Relaxed structures from a DFT study of interstitial H near the interface of amorphous HfO2 on amorphous InGa3Zn2O8

They can include metastable forms and reference structures, such as a clean host or a free molecule. Learned potentials proposed many of the starting structures, and made any amorphous part.

A periodic cell (Ga30HHf40In10O160Zn20, charge -1), relaxed in r2SCAN:
261
Lattice="11 0 0 0 11 0 0 0 25.96" pbc="T T T"
Ga 0.86 4.81 0.244
O 0.617 1.278 0.329
Ga 1.798 9.414 0.521
O 4.414 5.82 0.702
O 4.336 10.971 0.658
O 0.413 8.205 0.807
O 10.175 5.83 0.875
O 3.383 8.458 0.892
Zn 4.791 1.88 1.052
In 9.674 2.409 1.055
O 7.874 9.751 1.331
O 1.669 5.696 1.618
O 7.225 6.03 1.657
Zn 7.039 7.99 1.737
Zn 7.524 0.548 1.781
H 6.963 1.965 1.836
In 9.969 9.714 1.847
O 1.112 10.384 1.973
Ga 1.345 1.321 2.107
Zn 5.601 5.013 2.067
Ga 4.487 9.714 2.07
O 3.103 1.821 2.247
O 0.46 2.981 2.311
Ga 0.28 6.848 2.28
O 9.5 0.745 2.405
O 5.293 3.162 2.434
O 8.616 3.702 2.359
In 3.242 6.809 2.443
O 9.346 7.709 2.464
Ga 8.897 5.526 2.552
O 5.199 8.025 2.81
O 5.759 10.937 3.02
O 1.524 7.864 3.224
Zn 7.082 2.943 3.275
Zn 3.466 3.403 3.335
O 4.28 5.284 3.535
O 10.579 5.626 3.542
O 3.359 9.971 3.546
Zn 4.016 0.775 3.754
Ga 0.427 4.037 3.814
Ga 1.473 9.669 3.799
O 1.195 0.753 4.103
O 10.33 9.675 4.1
O 8.128 6.066 4.261
In 10.094 0.856 4.477
In 9.032 7.969 4.53
Ga 6.736 10.592 4.52
O 2.093 4.254 4.592
Ga 5.338 7.838 4.675
O 7.036 8.812 4.725
O 8.069 0.824 4.987
O 10.41 2.977 4.989
O 3.391 7.112 4.976
O 3.697 2.024 5.148
O 6.643 3.502 5.062
Ga 3.507 5.295 5.28
Ga 7.18 5.171 5.502
O 5.808 6.393 5.717
O 1.633 9.472 5.697
O 5.846 0.285 5.987
In 1.907 1.28 6.02
Zn 5.067 2.931 6.139
Ga 2.762 8.203 6.27
O 9.736 7.927 6.479
O 4.608 8.74 6.453
O 10.818 0.408 6.6
Ga 7.463 1.149 6.739
Ga 10.486 3.439 6.749
Zn 10.943 9.414 6.652
O 4.076 4.544 6.881
O 7.916 5.229 7.234
Ga 4.775 10.431 7.176
O 1.107 2.725 7.31
O 10.536 5.171 7.319
O 3.079 0.121 7.433
Zn 5.697 7.266 7.403
O 9.103 2.383 7.535
O 6.313 2.361 7.558
Ga 9.128 6.623 7.618
O 2.038 7.466 7.779
O 8.308 10.814 7.819
Ga 9.915 0.712 8.213
O 7.422 7.677 8.243
Zn 0.934 5.911 8.306
In 7.708 3.646 8.643
O 0.417 9.842 8.668
O 5.804 10.459 8.679
Ga 4.223 4.697 8.801
O 4.571 6.683 8.895
Ga 7.474 9.453 8.873
Ga 2.204 10.38 8.896
Zn 1.786 2.691 9.025
Zn 5.474 1.594 9.189
O 3.79 2.899 9.174
O 10.215 6.928 9.218
Ga 2.881 7.423 9.486
O 6.037 4.644 9.61
O 2.391 5.491 9.62
O 3.48 9.224 9.573
O 1.96 0.81 9.982
O 9.921 1.057 10.048
Ga 10.746 8.715 10.007
O 7.203 2.082 10.057
O 8.971 9.354 10.138
In 6.341 6.674 10.191
O 8.882 4.191 10.426
O 6.448 8.854 10.496
O 1.361 7.862 10.621
Ga 9.571 5.898 10.679
Ga 4.899 9.944 10.661
O 4.876 0.767 10.818
O 1.144 3.174 10.764
Ga 8.309 0.962 11.007
Zn 0.498 0.468 11.144
In 3.32 2.026 11.222
O 8.163 6.879 11.197
Ga 1.858 4.832 11.422
Zn 7.215 3.509 11.511
O 3.553 4.05 11.71
O 10.988 5.352 11.691
Ga 7.977 8.825 11.692
O 5.077 6.718 11.863
O 0.097 9.631 11.86
In 10.267 3.169 12.002
O 7.705 10.704 12.202
O 4.535 9.414 12.374
O 8.333 2.136 12.49
Ga 4.751 5.096 12.528
Ga 1.145 8.068 12.502
O 10.962 1.316 12.813
O 2.12 6.343 12.827
O 2.79 0.948 12.92
O 6.259 4.161 12.962
Zn 5.699 8.099 13.178
O 1.289 3.741 13.334
O 10.597 7.432 13.409
O 7.604 8.27 13.384
Zn 10.367 10.43 13.459
Zn 3.467 10.242 13.627
O 9.712 4.215 13.8
Hf 0.255 5.539 13.872
Hf 7.408 0.826 14.07
Hf 1.544 1.954 14.095
O 2.12 8.642 14.054
O 4.316 5.26 14.377
Zn 8.929 7.465 14.532
O 5.716 2.04 14.679
Hf 3.187 6.939 14.704
O 8.918 10.692 14.719
Hf 5.763 4.032 15.031
O 4.924 7.964 14.952
O 0.539 10.822 15.04
O 8.453 2.15 15.324
O 6.126 10.63 15.251
O 1.669 5.686 15.363
O 3.012 2.44 15.491
O 3.31 10.588 15.523
O 7.349 5.077 15.58
O 10.081 5.963 15.612
O 0.368 2.226 15.739
Hf 9.153 4.091 15.805
Hf 9.933 0.86 16.093
Hf 4.603 1.005 16.101
O 7.953 7.887 16.146
Hf 1.568 9.477 16.143
Hf 6.169 8.875 16.41
O 2.709 7.691 16.589
O 0 8.123 16.686
O 5.415 3.941 17.008
Hf 1.825 2.997 17.144
O 10.969 4.134 17.055
Hf 0.698 6.225 17.082
O 5.481 7.191 17.532
O 10.126 10.39 17.478
O 5.957 1.215 17.589
O 8.443 4.275 17.707
Hf 9.139 8.498 17.73
Hf 6.858 5.637 17.791
O 9.516 1.842 17.866
O 3.501 1.888 17.883
O 4.944 9.72 17.901
O 7.497 9.706 17.875
O 2.146 10.111 17.879
O 2.201 4.83 18
Hf 3.693 8.085 18.426
O 1.04 1.772 18.536
O 8.243 6.85 18.666
Hf 5.287 2.846 18.792
Hf 10.058 3.65 18.895
O 10.753 5.767 18.893
O 1.659 7.509 18.957
Hf 10.091 0.425 19.232
Hf 6.416 10.947 19.198
Hf 2.691 0.5 19.312
O 6.075 4.779 19.4
O 10.141 8.431 19.52
O 3.846 6.471 19.674
O 6.931 2.1 19.775
Hf 1.788 5.618 19.91
O 4.646 0.931 19.965
O 3.263 9.434 20.066
O 8.376 10.805 20.081
O 0.786 10.791 20.173
O 0.737 3.894 20.294
O 8.858 4.527 20.257
O 9.869 2.082 20.442
O 4.213 3.437 20.435
Hf 9.473 6.492 20.445
Hf 0.973 8.766 20.5
O 6.143 9.733 20.887
O 2.382 1.613 21.109
Hf 4.746 5.322 21.182
O 0.422 6.773 21.245
Hf 7.618 3.249 21.282
O 8.05 7.657 21.295
Hf 0.571 2.277 21.516
O 2.666 5.548 21.722
Hf 8.104 9.611 21.754
Hf 4.369 9.041 21.857
O 10.293 9.419 21.889
Hf 4.223 2.014 22.01
O 6.647 4.897 21.974
O 5.292 7.171 22.024
O 2.308 8.399 22.095
O 6.244 2.131 22.486
O 9.154 5.709 22.48
O 4.241 10.963 22.496
O 8.723 2.797 22.91
O 4.266 3.974 22.916
Hf 7.239 6.672 22.946
O 0.496 3.466 23.101
Hf 1.65 6.729 23.066
O 0.438 0.928 23.196
O 7.171 8.72 23.439
O 8.673 10.752 23.371
Hf 10.672 10.132 23.689
Hf 9.701 4.34 23.85
O 0.406 8.199 23.938
O 3.202 1.718 24.001
O 4.235 8.925 23.983
O 3.137 6.333 24.348
Hf 7.136 2.15 24.394
O 0.325 5.765 24.484
O 5.824 5.96 24.504
O 6.087 0.293 24.632
Hf 3.965 10.866 24.552
Hf 1.285 2.151 24.665
O 8.448 6.652 24.711
Hf 4.162 4.447 24.818
O 1.944 10.334 24.921
O 8.079 3.891 25.061
Hf 7.54 9.945 25.086
Hf 10.213 7.334 25.331
Hf 4.617 7.457 25.335
O 9.585 9.377 25.346
O 5.479 2.973 25.412
O 10.694 3.468 25.512
O 2.337 3.807 25.473
O 8.31 1.123 25.728
Zn 7.29 5.454 25.797
O 6.205 8.505 25.938

A periodic cell (Ga30HHf40In10O160Zn20, charge -1), relaxed in r2SCAN:
261
Lattice="11 0 0 0 11 0 0 0 25.96" pbc="T T T"
O 6.159 8.444 0.005
Ga 1.006 4.78 0.211
O 0.748 1.555 0.639
Ga 1.748 9.507 0.584
O 4.38 10.962 0.65
O 4.458 5.732 0.771
O 0.231 8.43 0.896
O 3.34 8.502 0.903
Zn 4.832 1.88 0.996
In 9.725 2.453 0.962
H 10.955 4.034 1.042
O 9.972 6.18 1.022
O 7.743 9.957 1.216
O 1.744 5.968 1.375
Zn 7.301 0.828 1.695
O 7.158 5.858 1.709
Zn 7.047 7.969 1.745
In 9.771 9.809 1.908
O 6.22 2.686 2.143
Zn 5.641 4.623 2.053
Ga 4.498 9.737 2.068
O 1.204 10.489 2.059
Ga 0.387 6.938 2.196
Ga 1.57 1.39 2.285
O 3.39 1.876 2.327
O 9.373 0.895 2.439
O 8.947 3.713 2.485
Ga 8.888 5.607 2.543
In 3.36 6.742 2.465
O 8.869 7.926 2.529
O 5.228 8.052 2.811
O 1.155 3.151 2.851
O 5.884 0.016 2.984
O 1.627 7.909 3.184
Zn 7.56 2.956 3.55
Zn 2.994 3.417 3.538
O 4.24 4.952 3.507
O 10.622 5.853 3.529
O 3.481 10.051 3.613
Zn 4.219 0.854 3.837
Ga 1.564 9.697 3.785
Ga 0.389 4.277 4.062
O 10.296 9.714 4.08
O 1.24 0.741 4.186
O 8.211 6.012 4.339
In 10.131 0.889 4.477
Ga 6.809 10.634 4.505
In 9.016 7.976 4.576
Ga 5.372 7.914 4.688
O 7.029 8.87 4.848
O 3.503 7.106 4.852
O 8.072 0.944 4.973
O 10.321 3.065 5.034
O 1.948 4.605 5.046
O 6.657 3.518 5.117
O 3.637 2.13 5.163
Ga 3.63 5.309 5.34
Ga 7.19 5.186 5.557
O 5.8 6.395 5.674
O 1.637 9.407 5.671
O 5.814 0.325 5.928
In 1.917 1.272 6.085
Zn 5.072 2.929 6.168
Ga 2.775 8.13 6.19
O 4.598 8.711 6.45
O 9.748 7.917 6.504
O 10.813 0.393 6.596
Zn 10.963 9.398 6.647
Ga 7.463 1.166 6.753
Ga 10.456 3.423 6.813
O 4.216 4.572 6.942
Ga 4.79 10.412 7.135
O 7.879 5.238 7.3
O 3.092 0.096 7.428
O 1.061 2.683 7.363
O 10.49 5.15 7.379
Zn 5.688 7.22 7.404
O 6.299 2.343 7.581
O 9.072 2.357 7.56
Ga 9.116 6.628 7.656
O 2.093 7.391 7.72
O 8.304 10.789 7.773
Ga 9.905 0.683 8.21
Zn 0.973 5.864 8.237
O 7.411 7.673 8.23
O 5.812 10.455 8.637
In 7.686 3.63 8.676
O 0.435 9.803 8.654
Ga 4.234 4.663 8.854
O 4.587 6.659 8.916
Ga 7.463 9.444 8.855
Ga 2.217 10.348 8.894
Zn 1.79 2.667 9.055
Zn 5.469 1.542 9.198
O 3.788 2.857 9.185
O 10.217 6.927 9.232
Ga 2.884 7.389 9.467
O 2.396 5.453 9.61
O 3.492 9.189 9.552
O 6.029 4.609 9.684
O 1.965 0.772 9.984
O 9.918 1.022 10.039
Ga 10.741 8.692 10.001
O 7.197 2.041 10.06
O 8.958 9.349 10.118
In 6.336 6.657 10.211
O 8.876 4.167 10.435
O 6.435 8.841 10.485
O 1.376 7.842 10.606
Ga 9.574 5.875 10.676
Ga 4.878 9.899 10.68
O 4.871 0.719 10.827
O 1.133 3.139 10.777
Ga 8.31 0.929 11.009
Zn 0.496 0.429 11.136
In 3.32 1.986 11.239
O 8.167 6.867 11.182
Ga 1.849 4.798 11.426
Zn 7.199 3.476 11.517
O 3.547 4.016 11.707
O 10.982 5.324 11.689
Ga 7.971 8.806 11.681
O 0.079 9.586 11.849
O 5.067 6.688 11.875
In 10.251 3.14 12.007
O 7.699 10.671 12.199
O 4.506 9.365 12.382
O 8.316 2.103 12.489
Ga 4.742 5.062 12.534
Ga 1.133 8.02 12.491
O 10.931 1.27 12.791
O 2.11 6.301 12.821
O 2.759 0.899 12.915
O 6.254 4.136 12.969
Zn 5.691 8.066 13.188
O 1.261 3.697 13.326
O 10.582 7.391 13.405
O 7.596 8.236 13.37
Zn 10.349 10.392 13.453
Zn 3.434 10.194 13.631
O 9.683 4.185 13.798
Hf 0.234 5.496 13.874
Hf 7.383 0.786 14.069
Hf 1.501 1.903 14.089
O 2.091 8.596 14.053
O 4.304 5.215 14.382
Zn 8.911 7.415 14.524
O 5.681 2.005 14.665
Hf 3.167 6.89 14.703
O 8.903 10.654 14.711
O 4.902 7.919 14.949
Hf 5.763 3.995 15.031
O 0.537 10.816 15.032
O 6.099 10.586 15.228
O 8.411 2.106 15.323
O 1.648 5.637 15.358
O 2.958 2.383 15.481
O 3.282 10.533 15.523
O 7.348 5.029 15.588
O 10.068 5.908 15.615
O 0.287 2.241 15.697
Hf 9.156 4.03 15.817
Hf 9.909 0.826 16.089
Hf 4.571 0.96 16.079
O 7.933 7.835 16.134
Hf 1.532 9.427 16.134
Hf 6.151 8.83 16.401
O 2.683 7.641 16.579
O 10.977 8.072 16.672
O 5.39 3.928 17.008
Hf 1.793 2.955 17.133
O 10.952 4.095 17.081
Hf 0.682 6.175 17.09
O 5.93 1.181 17.55
O 5.467 7.154 17.528
O 10.125 10.342 17.455
O 8.428 4.241 17.715
Hf 9.119 8.454 17.716
Hf 6.843 5.591 17.79
O 7.485 9.675 17.841
O 3.481 1.847 17.857
O 9.49 1.803 17.853
O 4.923 9.684 17.884
O 2.149 9.999 17.879
O 2.191 4.796 17.976
Hf 3.667 8.047 18.41
O 1.034 1.648 18.456
O 8.216 6.816 18.667
Hf 5.248 2.802 18.767
Hf 10.033 3.615 18.912
O 10.728 5.735 18.909
O 1.636 7.456 18.952
Hf 10.069 0.376 19.218
Hf 6.39 10.914 19.161
Hf 2.675 0.434 19.274
O 6.111 4.701 19.422
O 10.123 8.39 19.504
O 3.825 6.411 19.638
O 6.898 2.054 19.731
O 4.624 0.892 19.926
Hf 1.764 5.563 19.904
O 3.238 9.371 20.071
O 8.34 10.767 20.058
O 0.772 3.806 20.196
O 0.759 10.721 20.158
O 8.869 4.502 20.299
O 9.896 2.032 20.404
O 4.176 3.415 20.407
Hf 9.429 6.488 20.468
Hf 0.951 8.709 20.479
O 6.083 9.7 20.834
O 2.382 1.529 21.055
Hf 7.495 3.282 21.212
Hf 4.702 5.306 21.173
O 0.384 6.729 21.258
O 7.976 7.653 21.283
Hf 0.592 2.217 21.488
O 2.635 5.562 21.724
Hf 7.998 9.605 21.739
Hf 4.326 9.002 21.861
O 10.198 9.333 21.877
Hf 4.191 1.975 21.982
O 6.591 4.918 21.983
O 5.224 7.152 22.014
O 2.258 8.357 22.107
O 6.184 2.138 22.453
O 9.106 5.767 22.518
O 4.253 10.917 22.483
O 8.635 2.787 22.786
O 4.23 3.964 22.875
O 0.598 3.486 22.964
Hf 7.186 6.682 22.961
O 0.423 0.849 23.137
Hf 1.583 6.706 23.085
O 7.006 8.754 23.388
O 8.593 10.774 23.353
Hf 10.572 10.097 23.623
Hf 9.753 4.219 23.72
O 3.224 1.692 23.924
O 0.43 8.201 24.018
O 4.129 8.906 24.033
Hf 7.119 2.232 24.349
O 3.049 6.292 24.399
O 5.739 5.961 24.494
Hf 3.993 10.876 24.536
O 6.062 0.332 24.602
O 0.203 5.677 24.593
Hf 1.273 1.947 24.714
Hf 4.122 4.434 24.754
O 8.306 6.861 24.753
O 8.055 4.014 24.929
O 10.414 2.801 24.996
Hf 7.451 9.922 25.074
O 1.89 10.592 25.053
O 9.493 9.406 25.276
O 5.44 2.998 25.376
O 2.3 3.704 25.385
Hf 4.539 7.436 25.385
Hf 10.107 7.365 25.361
Zn 7.254 5.518 25.793
O 8.106 1.321 25.882

A periodic cell (Ga30HHf40In10O160Zn20, net moment 1 μB), relaxed in r2SCAN:
261
Lattice="11 0 0 0 11 0 0 0 25.96" pbc="T T T"
O 8.19 1.264 0.032
Ga 1.094 4.846 0.051
O 5.727 8.794 0.321
O 0.704 1.259 0.354
Ga 1.651 9.304 0.407
O 4.081 0.019 0.61
O 9.615 5.816 0.578
O 0.313 8.025 0.665
O 4.354 5.735 0.767
O 3.192 8.35 0.864
Zn 4.705 1.852 0.951
In 9.801 2.361 1.139
O 7.859 9.606 1.275
H 6.806 3.053 1.482
O 1.541 5.662 1.569
Zn 7.451 0.482 1.675
O 7.098 5.99 1.727
Zn 6.935 7.941 1.752
Ga 4.507 9.589 1.808
In 9.913 9.671 1.809
O 1.059 10.285 1.908
Ga 1.462 1.215 2.1
O 6.049 2.909 2.078
Zn 5.55 4.884 2.15
Ga 0.223 6.879 2.231
O 3.215 1.902 2.257
O 9.342 0.717 2.44
O 0.516 2.816 2.444
O 8.626 3.614 2.377
Ga 8.814 5.508 2.485
In 3.195 6.689 2.487
O 9.406 7.652 2.477
O 5.894 0.051 2.829
O 5.096 7.904 2.822
O 1.502 7.813 3.189
O 10.526 5.53 3.338
O 3.445 9.961 3.361
Zn 3.085 3.287 3.529
O 4.163 4.939 3.515
Zn 4.111 0.709 3.716
Ga 1.552 9.62 3.723
Zn 7.639 2.771 3.755
Ga 0.302 3.987 3.845
O 1.26 0.654 4.046
O 10.291 9.65 4.067
O 8.158 6.015 4.27
Ga 6.772 10.627 4.406
In 10.129 0.765 4.467
In 9.025 7.94 4.525
O 7.038 8.837 4.576
O 1.906 4.279 4.743
Ga 5.333 7.864 4.658
O 8.018 0.995 4.883
O 3.35 6.994 4.904
O 10.246 2.939 4.98
O 3.678 1.984 5.09
O 6.543 3.551 5.064
Ga 3.469 5.212 5.321
Ga 7.156 5.189 5.521
O 1.672 9.416 5.621
O 5.781 6.398 5.677
O 5.85 0.235 5.891
In 1.912 1.159 6.025
Zn 5.031 2.882 6.161
Ga 2.749 8.103 6.221
O 4.59 8.688 6.365
O 10.819 0.341 6.541
O 9.752 7.873 6.46
Zn 10.981 9.343 6.621
Ga 7.462 1.107 6.735
Ga 10.469 3.375 6.756
O 4.072 4.494 6.902
Ga 4.794 10.375 7.114
O 7.892 5.201 7.242
O 1.086 2.635 7.281
O 10.523 5.112 7.314
O 3.102 0.061 7.416
Zn 5.683 7.22 7.397
O 6.296 2.302 7.542
O 9.083 2.312 7.529
Ga 9.13 6.581 7.615
O 8.33 10.738 7.727
O 2.037 7.414 7.752
Ga 9.928 0.635 8.194
O 7.414 7.643 8.225
Zn 0.928 5.855 8.301
In 7.702 3.604 8.641
O 0.414 9.823 8.635
O 5.824 10.425 8.607
Ga 4.218 4.657 8.839
Ga 7.476 9.42 8.845
O 4.571 6.641 8.889
Ga 2.216 10.342 8.893
Zn 1.763 2.653 9.009
Zn 5.467 1.529 9.175
O 3.777 2.855 9.171
O 10.224 6.896 9.206
Ga 2.873 7.384 9.478
O 3.492 9.176 9.55
O 6.038 4.602 9.646
O 2.385 5.465 9.631
O 1.958 0.772 9.975
O 9.908 1.018 10.028
Ga 10.742 8.691 9.986
O 7.187 2.048 10.054
O 8.97 9.337 10.116
In 6.352 6.651 10.187
O 8.88 4.17 10.431
O 6.448 8.846 10.487
O 1.355 7.862 10.618
Ga 9.573 5.881 10.674
Ga 4.881 9.891 10.667
O 4.864 0.71 10.802
O 1.138 3.144 10.755
Ga 8.309 0.95 11.009
Zn 0.481 0.46 11.13
In 3.318 1.996 11.204
O 8.174 6.875 11.197
Ga 1.855 4.79 11.433
Zn 7.185 3.505 11.482
O 3.565 4.027 11.709
O 10.985 5.334 11.706
Ga 7.981 8.822 11.684
O 5.086 6.694 11.86
O 0.094 9.628 11.884
In 10.246 3.176 12.014
O 7.74 10.695 12.225
O 4.495 9.36 12.371
O 8.314 2.141 12.495
Ga 4.753 5.076 12.535
Ga 1.141 8.07 12.505
O 10.957 1.324 12.805
O 2.129 6.352 12.843
O 2.796 0.961 12.931
O 6.291 4.178 12.977
Zn 5.697 8.073 13.165
O 1.307 3.746 13.315
O 10.602 7.413 13.425
O 7.595 8.269 13.379
Zn 10.374 10.459 13.468
Zn 3.473 10.255 13.609
O 9.727 4.215 13.858
Hf 0.274 5.53 13.883
Hf 7.43 0.856 14.079
Hf 1.531 1.955 14.095
O 2.108 8.649 14.081
O 4.353 5.262 14.397
Zn 8.933 7.458 14.497
O 5.722 2.073 14.714
Hf 3.199 6.936 14.702
O 8.948 10.734 14.748
Hf 5.838 4.064 15.027
O 4.935 7.968 14.956
O 0.584 10.918 15.063
O 6.135 10.658 15.232
O 8.44 2.185 15.363
O 1.704 5.657 15.373
O 2.982 2.406 15.517
O 3.349 10.583 15.511
O 7.42 5.095 15.631
O 0.304 2.356 15.705
O 10.139 5.961 15.659
Hf 9.23 4.09 15.875
Hf 9.951 0.927 16.107
Hf 4.616 1.016 16.113
O 7.978 7.913 16.118
Hf 1.609 9.518 16.117
Hf 6.187 8.908 16.369
O 2.708 7.685 16.598
O 0.032 8.172 16.656
O 5.473 4.043 17.036
Hf 0.756 6.274 17.068
Hf 1.841 3.035 17.155
O 0.007 4.156 17.157
O 5.509 7.254 17.548
O 10.18 10.455 17.485
O 6.005 1.285 17.583
Hf 9.178 8.591 17.641
O 8.487 4.371 17.815
Hf 6.85 5.678 17.77
O 7.544 9.792 17.797
O 3.553 1.939 17.898
O 9.548 1.91 17.9
O 4.977 9.794 17.855
O 2.237 10.091 17.877
O 2.251 4.874 18.012
Hf 3.71 8.153 18.422
O 1.092 1.748 18.5
O 8.247 6.968 18.648
Hf 5.344 2.897 18.79
O 10.796 5.831 18.882
Hf 10.069 3.722 18.973
O 1.682 7.569 18.988
Hf 6.454 10.975 19.149
Hf 10.129 0.474 19.249
Hf 2.74 0.52 19.291
O 6.133 4.849 19.443
O 10.158 8.525 19.473
O 3.876 6.52 19.679
O 6.987 2.208 19.804
Hf 1.825 5.67 19.903
O 4.708 0.961 19.973
O 3.319 9.47 20.085
O 0.844 10.823 20.145
O 8.386 10.855 20.078
O 0.803 3.919 20.277
Hf 9.487 6.673 20.267
O 4.256 3.454 20.428
O 9.921 2.13 20.474
O 9.013 4.676 20.523
Hf 1.007 8.825 20.524
O 6.178 9.659 20.739
O 2.425 1.615 21.113
Hf 4.788 5.335 21.157
Hf 7.634 3.333 21.346
O 0.381 6.805 21.259
Hf 0.631 2.333 21.532
O 8.225 7.639 21.523
O 2.684 5.579 21.72
Hf 8.102 9.654 21.736
Hf 4.452 9.045 21.846
O 10.3 9.546 21.841
Hf 4.275 1.995 21.977
O 5.266 7.147 22.047
O 6.715 4.995 22.052
O 2.322 8.425 22.095
O 6.286 2.149 22.514
O 4.383 10.945 22.494
O 4.311 3.97 22.892
O 8.739 2.831 22.973
Hf 1.631 6.754 23.044
Hf 7.098 6.835 23.099
O 0.42 0.965 23.188
O 0.556 3.474 23.152
O 6.796 8.912 23.25
O 8.622 10.687 23.439
O 9.025 6.012 23.527
Hf 10.727 10.135 23.697
O 0.287 8.161 23.838
O 3.214 1.637 23.945
O 4.157 8.857 23.994
Hf 9.738 4.241 24.053
Hf 7.118 2.114 24.437
O 3.1 6.29 24.38
O 0.398 5.764 24.531
Hf 3.983 10.802 24.527
O 5.833 6.009 24.622
Hf 1.351 2.087 24.651
O 6.099 0.243 24.755
Hf 4.239 4.454 24.777
O 1.829 10.273 24.821
O 7.919 7.612 25.07
Hf 7.534 9.738 25.062
O 8.024 3.859 25.157
Hf 9.97 7.304 25.172
O 5.442 2.916 25.371
O 2.465 3.72 25.442
Hf 4.478 7.432 25.411
O 9.679 9.537 25.398
O 10.81 3.467 25.617
Zn 7.517 5.586 25.839
